Relaxed structures: AlAs0.875Sb0.125/AlAs on AlAs(001)

Each layer is strained to the substrate's lattice, and an alloy is one quasirandom cell.

A superlattice of the two layers (Al48As45Sb3), relaxed in r2SCAN:
96
Lattice="8.0115 0 0 0 8.0115 0 0 0 34.359" pbc="T T T"
Al 0.101 4.008 0.676
Al 3.904 4.009 0.668
Al 0.007 8.009 0.772
Al 4 8.006 0.764
As 2.007 4.01 2.199
Sb 6.004 4.011 2.187
As 2.008 8.006 2.199
As 6.005 8.006 2.193
Al 2.015 1.998 3.618
Al 2.005 6.013 3.637
Al 5.997 1.909 3.701
Al 6.008 6.103 3.721
As 0.02 1.988 5.048
As 3.986 1.988 5.098
As 0.021 6.022 5.098
As 3.986 6.023 5.106
Al 0.015 0.025 6.495
Al 3.992 0.002 6.534
Al 0.002 3.979 6.476
Al 4.006 4.003 6.514
As 1.984 0.024 7.923
As 6.028 0.023 7.923
As 1.985 3.981 7.923
As 6.029 3.981 7.922
Al 1.911 6.022 9.286
Al 6.11 6.007 9.305
Al 1.997 1.987 9.376
Al 6.015 2.002 9.394
As 0.014 1.985 10.816
As 3.991 1.974 10.81
As 0.018 6.032 10.817
Sb 3.997 6.023 10.822
Al 0.09 4.005 12.2
Al 0.005 0.008 12.288
Al 3.898 3.894 12.296
Al 4.005 0.096 12.382
As 1.98 0.021 13.762
As 6.035 0.026 13.764
As 1.968 3.987 13.771
Sb 6.027 3.992 13.768
Al 1.974 1.997 15.214
Al 2 6.017 15.176
Al 6.034 1.91 15.309
Al 6.008 6.113 15.268
As 3.98 1.985 16.648
As 0.023 6.03 16.648
As 3.979 6.031 16.641
As 0.025 1.984 16.7
Al 4.003 4.009 18.048
Al 3.978 0.001 18.086
Al 0.001 4.019 18.067
Al 0.026 8 18.107
As 2.007 4.012 19.483
As 6.003 4.011 19.475
As 2.007 8.008 19.533
As 6.002 8.008 19.483
Al 2.003 2.015 20.915
Al 6.006 2.005 20.897
Al 2.007 5.998 20.924
Al 6.003 6.008 20.905
As 4.009 2.007 22.325
As 8.006 2.007 22.322
As 4.01 6.005 22.334
As 8.006 6.006 22.326
Al 4.006 0.002 23.743
Al 8.01 0.001 23.74
Al 4.008 4.004 23.748
Al 8.008 4.005 23.744
As 2.001 0.001 25.16
As 6.009 0.001 25.16
As 2.001 4.005 25.16
As 6.009 4.005 25.16
Al 2.002 2.004 26.58
Al 6.009 2.006 26.575
Al 2.003 6.008 26.578
Al 6.008 6.006 26.574
As 4.009 2.008 27.993
As 8.008 2.007 27.995
As 4.009 6.004 27.993
As 8.008 6.004 27.993
Al 4.017 0.001 29.4
Al 4.007 4.005 29.42
Al 8.01 4.006 29.419
Al 8 8.011 29.4
As 2.002 0.001 30.786
As 6.009 0 30.837
As 2.003 4.005 30.838
As 6.009 4.005 30.846
Al 2.002 1.975 32.225
Al 2.002 6.036 32.222
Al 6.01 2 32.265
Al 6.01 6.01 32.262
As 0.021 1.977 33.666
As 3.986 1.976 33.661
As 0.021 6.035 33.661
As 3.985 6.033 33.656
